Relaxed surfaces of KCaFe4P4 (P4/mmm)

Miller indices refer to the conventional cell with roughly a = 3.8 Å, c = 10.7 Å. A slab's termination, or an adsorbate's site, needn't be the most stable one. Unless it was free, the lattice is the bulk crystal's, which may come from another functional.

A (001) slab (2 Ca, 8 Fe, 2 K and 8 P atoms), relaxed in PBEsol:
20
Lattice="5.3462 0 0 0 5.3462 0 0 0 26.477" pbc="T T F"
K 0 0 8.047
P 2.673 0 9.786
P 0 2.673 9.786
Fe 1.341 1.341 10.864
Fe 4.006 1.341 10.864
Fe 1.341 4.006 10.864
Fe 4.006 4.006 10.864
P 0 0 11.92
P 2.673 2.673 11.933
Ca 2.673 0 13.238
Ca 0 2.673 13.238
P 0 0 14.544
P 2.673 2.673 14.557
Fe 1.332 1.332 15.613
Fe 4.014 1.332 15.613
Fe 1.332 4.014 15.613
Fe 4.014 4.014 15.613
P 2.673 0 16.691
P 0 2.673 16.691
K 2.673 2.673 18.43

A (101) slab (3 Ca, 12 Fe, 3 K and 12 P atoms), relaxed in PBEsol:
30
Lattice="3.7804 0 0 0 11.553 0 0 0 25.4226" pbc="T T F"
P 0 6.467 7.796
P 1.89 1.448 7.985
Fe 1.89 7.34 8.272
Fe 0 2.202 8.477
Ca 1.89 4.521 8.898
K 0 10.362 8.937
Fe 0 6.784 9.949
Fe 1.89 1.706 10.171
P 1.89 7.808 10.333
P 0 2.732 10.526
P 0 5.117 11.339
P 1.89 0.066 11.595
Fe 1.89 6.124 11.692
Fe 0 1.089 11.942
Ca 1.89 3.302 12.711
K 0 9.079 12.711
Fe 0 5.516 13.481
Fe 1.89 0.481 13.73
P 1.89 6.539 13.828
P 0 1.488 14.083
P 0 3.873 14.897
P 1.89 10.35 15.09
Fe 1.89 4.899 15.252
Fe 0 11.374 15.473
Ca 1.89 2.084 16.525
K 0 7.796 16.485
Fe 0 4.403 16.946
Fe 1.89 10.818 17.151
P 1.89 5.157 17.437
P 0 0.138 17.627

A (103) slab (4 Ca, 16 Fe, 4 K and 16 P atoms), relaxed in PBEsol:
40
Lattice="3.7804 0 0 0 15.7417 0 0 0 25.2523" pbc="T T F"
Fe 0 4.028 7.988
P 0 1.921 8.34
P 1.89 4.796 8.524
Fe 1.89 12.46 8.461
Ca 1.89 15.506 8.633
K 0 7.624 8.667
P 1.89 10.372 8.866
P 0 13.237 9.066
Fe 1.89 2.715 9.163
Fe 0 11.111 9.634
Fe 0 1.359 10.451
Fe 1.89 9.72 10.925
P 0 14.99 10.925
P 1.89 2.101 11.232
K 0 4.847 11.31
Ca 1.89 12.731 11.312
P 1.89 7.615 11.469
P 0 10.455 11.702
Fe 1.89 15.717 11.705
Fe 0 8.352 12.237
Fe 0 14.361 13.015
Fe 1.89 6.996 13.547
P 0 12.258 13.551
P 1.89 15.098 13.783
K 0 2.125 13.942
Ca 1.89 9.982 13.94
P 1.89 4.871 14.02
P 0 7.723 14.327
Fe 1.89 12.993 14.328
Fe 0 5.612 14.802
Fe 0 11.602 15.618
Fe 1.89 4.257 16.09
P 0 9.476 16.186
P 1.89 12.341 16.386
Ca 1.89 7.207 16.619
K 0 15.089 16.585
P 1.89 2.175 16.728
Fe 1.89 10.253 16.791
P 0 5.051 16.912
Fe 0 2.943 17.265

A (112) slab (5 Ca, 20 Fe, 5 K and 20 P atoms), relaxed in PBEsol:
50
Lattice="5.3462 0 0 0 12.1558 0 0 0 26.9395" pbc="T T F"
P 0 6.649 7.895
P 0 1.432 8.186
K 2.673 8.668 8.234
Ca 2.673 2.593 8.409
Fe 1.413 5.267 8.64
Fe 3.934 5.267 8.64
Fe 1.353 12.101 8.932
Fe 3.993 12.101 8.932
P 0 3.703 9.209
P 0 10.527 9.511
P 2.673 5.711 10.315
P 2.673 0.293 10.553
Fe 1.331 4.07 10.909
Fe 4.015 4.07 10.909
K 0 7.506 11.049
Ca 0 1.398 11.088
Fe 1.335 10.851 11.21
Fe 4.011 10.851 11.21
P 2.673 2.54 11.643
P 2.673 9.305 11.939
P 0 4.445 12.58
P 0 11.193 12.89
Fe 1.34 2.903 13.322
Fe 4.006 2.903 13.322
Ca 2.673 0.2 13.47
K 2.673 6.277 13.47
Fe 1.34 9.652 13.617
Fe 4.006 9.652 13.617
P 0 1.362 14.05
P 0 8.109 14.36
P 2.673 3.25 15.001
P 2.673 10.015 15.297
Fe 1.335 1.704 15.729
Fe 4.011 1.704 15.729
K 0 5.049 15.891
Ca 0 11.156 15.852
Fe 1.331 8.485 16.031
Fe 4.015 8.485 16.031
P 2.673 0.106 16.386
P 2.673 6.844 16.625
P 0 2.028 17.429
P 0 8.852 17.73
Fe 1.353 0.454 18.008
Fe 3.993 0.454 18.008
Fe 1.413 7.288 18.3
Fe 3.934 7.288 18.3
Ca 2.673 9.962 18.53
K 2.673 3.887 18.706
P 0 11.123 18.754
P 0 5.906 19.045

A (102) slab (4 Ca, 16 Fe, 4 K and 16 P atoms), relaxed in PBEsol with the first 14 atoms held:
40
Lattice="3.7804 0 0 0 13.2795 0 0 0 27.6521" pbc="T T F"
P 1.89 6.238 11.696
P 0 3.408 12.035
Fe 1.89 4.284 12.642
Ca 1.89 1.259 12.846
Fe 1.89 11.513 13.05
P 0 12.389 13.656
P 1.89 9.559 13.996
Fe 0 3.208 14.196
K 0 6.822 14.4
Fe 0 10.437 14.604
P 1.89 4.086 14.803
P 0 1.256 15.143
Fe 1.89 2.132 15.749
Ca 1.89 12.386 15.953
P 1.89 0.736 7.793
K 0 11.213 8.113
Fe 0 7.557 8.163
Fe 0 1.331 8.471
P 1.89 8.408 8.558
P 0 5.569 8.924
Ca 1.89 3.437 9.548
Fe 1.89 6.47 9.558
Fe 1.89 0.389 9.963
P 0 1.278 10.589
P 1.89 11.703 10.882
Fe 0 5.358 11.094
K 0 8.974 11.284
Fe 0 12.588 11.5
Fe 1.89 9.368 16.158
P 0 10.25 16.77
P 1.89 7.386 17.045
Fe 0 1.006 17.291
K 0 4.608 17.676
Fe 0 8.282 17.676
P 1.89 1.874 17.897
P 0 12.305 18.254
Fe 1.89 13.184 18.695
Ca 1.89 10.168 19.142
Fe 1.89 7.326 19.165
P 0 8.08 19.847

A (314) slab (10 Ca, 40 Fe, 10 K and 40 P atoms), relaxed in PBEsol:
100
Lattice="11.9546 0 0 -2.3909 11.9183 0 0 0 26.7977" pbc="T T F"
P 6.145 6.152 7.929
Fe 8.022 5.079 8.132
K 9.807 1.856 8.215
P 4.947 11.276 8.18
Ca 8.437 7.883 8.303
Fe 6.891 10.469 8.32
P -0.185 4.344 8.774
P 2.428 6.609 8.946
Fe 10.035 5.452 9.036
Fe 4.327 5.591 8.954
P -1.282 9.551 9.029
Fe 3.141 11.023 9.238
P 1.175 11.738 9.233
Ca 4.774 8.416 9.262
Fe 8.909 10.705 9.343
K 6.02 2.348 9.404
Fe 0.585 5.963 9.906
Fe 6.63 5.948 10.033
P -1.227 7.227 10.059
P 8.369 4.586 10.15
Fe -0.626 11.236 10.237
P 7.178 9.909 10.319
Fe 5.455 11.212 10.32
P -0.031 0.555 10.397
K 2.323 2.849 10.379
Ca 1.233 8.883 10.376
P 4.808 5.2 10.968
Fe 2.996 6.433 11.024
Fe 8.973 6.456 11.123
P 7.186 7.658 11.227
P 3.62 10.507 11.232
Fe 1.786 11.705 11.329
Fe 7.777 11.695 11.433
P 8.392 1.01 11.535
K 10.776 3.334 11.809
Ca 9.585 9.306 11.787
P 1.193 5.707 11.992
Fe -0.592 6.935 12.125
Fe 5.377 6.926 12.158
P 3.598 8.152 12.227
P -0.007 10.97 12.307
Fe 0.585 0.261 12.467
Fe 6.584 0.27 12.472
P 4.788 1.492 12.548
Ca 5.964 9.788 12.917
K 7.176 3.835 12.952
P 9.584 6.176 13.161
Fe 1.796 7.427 13.18
Fe 7.777 7.393 13.296
P 0.003 8.641 13.306
Fe 2.983 0.761 13.502
P 8.365 11.432 13.492
Fe 8.963 0.727 13.617
P 1.175 1.978 13.637
K 3.584 4.319 13.846
Ca 2.404 10.284 13.881
P 5.971 6.662 14.249
Fe 4.175 7.884 14.326
Fe 10.174 7.893 14.331
P 8.375 9.102 14.49
P 7.161 0.002 14.571
Fe 5.382 1.228 14.64
Fe 11.351 1.219 14.673
P 9.566 2.447 14.806
K -0.016 4.819 14.989
Ca -1.217 10.766 15.011
P 2.367 7.144 15.262
Fe 0.591 8.377 15.365
Fe 6.582 8.368 15.468
P 3.573 0.495 15.571
P 4.748 9.565 15.566
Fe 1.786 1.698 15.674
Fe 7.763 1.721 15.774
P 5.952 2.954 15.829
K 8.436 5.305 16.419
P -1.164 7.599 16.401
Ca 7.135 11.189 16.422
Fe 2.913 8.86 16.478
P 1.19 10.163 16.479
P 2.39 3.568 16.648
Fe 8.994 8.837 16.561
P 0.031 0.926 16.739
Fe 4.129 2.205 16.765
Fe 10.174 2.191 16.892
K 4.739 5.806 17.394
Fe -0.541 9.368 17.455
Ca 3.594 11.657 17.536
P 7.194 8.334 17.564
Fe 5.227 9.05 17.56
Fe 6.432 2.563 17.844
Fe 0.724 2.701 17.762
P 9.651 10.521 17.769
P 8.331 1.544 17.851
P 10.944 3.809 18.024
Ca 2.322 0.271 18.495
Fe 1.477 9.603 18.477
K 0.952 6.298 18.582
P 3.422 8.796 18.618
Fe 2.737 3.075 18.666
P 4.614 2.002 18.869

A (203) slab (7 Ca, 28 Fe, 7 K and 28 P atoms), relaxed in PBEsol with the first 27 atoms held:
70
Lattice="3.7804 0 0 0 24.6037 0 0 0 28.2853" pbc="T T F"
P 1.89 18.455 12.118
Ca 1.89 2.23 12.211
P 1.89 10.609 12.303
Fe 0 11.557 12.795
P 0 15.69 12.812
Fe 1.89 23.859 12.795
K 0 7.945 13.049
P 0 0.201 13.286
Fe 0 4.334 13.303
Fe 1.89 16.636 13.303
P 1.89 5.282 13.796
Ca 1.89 13.661 13.888
P 1.89 22.04 13.98
P 0 2.517 14.49
Fe 1.89 10.685 14.473
Fe 0 22.987 14.473
K 0 19.376 14.727
Fe 1.89 3.463 14.981
P 0 11.631 14.964
Fe 0 15.765 14.981
P 1.89 16.712 15.473
Ca 1.89 0.488 15.565
P 1.89 8.867 15.658
Fe 0 9.814 16.15
Fe 1.89 22.116 16.15
P 0 13.948 16.167
K 0 6.203 16.404
P 0 6.011 7.806
Fe 1.89 6.845 8.386
Ca 1.89 4.03 8.769
P 1.89 12.518 8.937
P 0 17.447 9.443
K 0 9.76 9.493
Fe 0 13.185 9.538
Fe 1.89 1.095 9.592
P 0 2.021 9.918
Fe 0 6.086 9.984
Fe 1.89 18.258 10.02
Ca 1.89 15.401 10.316
P 1.89 7.054 10.495
P 1.89 23.842 10.63
Fe 0 0.177 11.123
P 0 4.248 11.131
Fe 1.89 12.439 11.136
K 0 21.156 11.191
Fe 1.89 5.199 11.627
P 0 13.4 11.644
Fe 0 17.5 11.625
P 0 23.072 16.645
Fe 0 2.58 16.654
Fe 1.89 14.899 16.66
P 1.89 3.536 17.156
P 1.89 20.273 17.286
Ca 1.89 11.922 17.434
P 0 0.741 17.813
Fe 1.89 8.908 17.808
Fe 0 21.235 17.801
Fe 1.89 1.703 18.317
P 0 9.881 18.327
Fe 0 14.141 18.268
K 0 17.561 18.285
P 1.89 14.817 18.861
P 1.89 7.109 19.04
Ca 1.89 23.333 19.144
Fe 0 8.003 19.328
Fe 1.89 20.459 19.393
K 0 4.381 19.841
Fe 0 0.964 19.918
P 0 21.263 19.978
P 1.89 1.644 20.515

A (301) slab (9 Ca, 36 Fe, 9 K and 36 P atoms), relaxed in PBEsol:
90
Lattice="3.7804 0 0 0 32.9684 0 0 0 26.527" pbc="T T F"
P 1.89 23.996 7.734
P 0 7.047 7.878
Ca 1.89 27.198 7.945
Fe 0 24.854 8.058
Fe 1.89 7.986 8.201
K 0 10.941 8.282
P 1.89 30.386 8.326
Fe 0 29.493 8.485
P 1.89 2.125 8.931
Fe 1.89 13.945 8.909
P 0 14.984 8.855
P 0 17.389 9.071
Fe 0 2.945 9.283
Ca 1.89 5.312 9.299
Fe 1.89 18.404 9.304
K 0 21.632 9.257
Fe 1.89 24.705 9.819
Fe 0 7.727 9.949
P 0 25.781 9.96
P 1.89 8.804 10.152
P 0 28.226 10.181
Fe 1.89 29.311 10.24
K 0 32.547 10.248
P 1.89 12.603 10.538
Fe 0 13.671 10.645
Ca 1.89 16.021 10.858
Fe 1.89 2.757 11.034
Fe 0 18.367 11.063
P 1.89 19.434 11.144
P 0 3.83 11.206
P 0 6.322 11.602
P 1.89 23.4 11.562
Fe 0 24.472 11.686
Fe 1.89 7.375 11.777
Ca 1.89 26.829 11.955
Fe 0 29.201 12.114
P 1.89 30.276 12.189
K 0 10.436 12.306
Fe 1.89 13.468 12.531
P 0 14.529 12.626
P 1.89 1.392 12.718
Fe 0 2.457 12.884
P 0 17.174 12.864
Fe 1.89 18.236 12.959
Ca 1.89 4.772 13.263
K 0 21.256 13.263
Fe 0 7.088 13.643
Fe 1.89 24.277 13.568
P 0 25.339 13.663
P 1.89 8.153 13.809
P 0 27.984 13.901
Fe 1.89 29.045 13.996
K 0 32.077 14.221
P 1.89 12.237 14.338
Fe 0 13.312 14.413
Ca 1.89 15.684 14.572
Fe 1.89 2.17 14.75
Fe 0 18.041 14.841
P 0 3.222 14.925
P 1.89 19.113 14.965
P 0 5.714 15.321
P 1.89 23.079 15.383
Fe 1.89 6.787 15.493
Fe 0 24.146 15.464
Ca 1.89 26.492 15.669
Fe 0 28.842 15.882
P 1.89 29.91 15.989
K 0 9.966 16.279
Fe 1.89 13.202 16.287
P 0 14.287 16.346
P 1.89 0.74 16.375
Fe 0 1.818 16.578
P 0 16.732 16.566
Fe 1.89 17.808 16.708
Ca 1.89 4.232 17.228
Fe 0 6.599 17.244
Fe 1.89 24.109 17.223
K 0 20.881 17.27
P 0 25.124 17.456
P 1.89 7.42 17.596
Fe 1.89 28.568 17.618
P 0 27.529 17.672
Fe 0 13.02 18.042
P 1.89 12.127 18.201
K 0 31.572 18.245
Fe 1.89 1.558 18.326
Fe 0 17.659 18.469
P 0 2.498 18.649
Ca 1.89 15.315 18.582
P 1.89 18.517 18.793
